Relaxed crystal structures

MgIn2S4 (P4122), relaxed in r2SCAN+rVV10:
{"group": "P4_122", "cell": {"a": 7.585, "c": 10.72}, "sites": [["Mg", "4a", 0, 0.2418, 0], ["In", "4b", 0.5, 0.2396, 0], ["In", "4c", 0.2512, 0.2512, 0.375], ["S", "8d", 0.9877, 0.2467, 0.2399], ["S", "8d", 0.5216, 0.2474, 0.2434]]}

MgIn2S4 (Fd-3m), relaxed in HSEsol:
{"group": "Fd-3m", "origin": 2, "cell": {"a": 10.703}, "sites": [["Mg", "8a", 0.125, 0.125, 0.125], ["In", "16d", 0.5, 0.5, 0.5], ["S", "32e", 0.2575, 0.2575, 0.2575]]}

MgIn2S4 (P4122), relaxed in HSEsol:
{"group": "P4_122", "cell": {"a": 7.534, "c": 10.659}, "sites": [["Mg", "4a", 0, 0.2419, 0], ["In", "4b", 0.5, 0.2393, 0], ["In", "4c", 0.2519, 0.2519, 0.375], ["S", "8d", 0.988, 0.2473, 0.2402], ["S", "8d", 0.5219, 0.2482, 0.2429]]}

NaIn5S8 (F-43m), relaxed in r2SCAN+rVV10:
{"group": "F-43m", "cell": {"a": 10.919}, "sites": [["Na", "4a", 0, 0, 0], ["In", "4c", 0.25, 0.25, 0.25], ["In", "16e", 0.6312, 0.6312, 0.6312], ["S", "16e", 0.384, 0.384, 0.384], ["S", "16e", 0.8656, 0.8656, 0.8656]]}

NaIn5S8 (R-3m), relaxed in r2SCAN+rVV10:
{"group": "R-3m", "cell": {"a": 7.727, "c": 18.55}, "sites": [["Na", "3a", 0, 0, 0], ["In", "9d", 0.5, 0, 0.5], ["In", "6c", 0, 0, 0.386], ["S", "6c", 0, 0, 0.247], ["S", "18h", 0.1566, 0.8434, 0.0887]]}
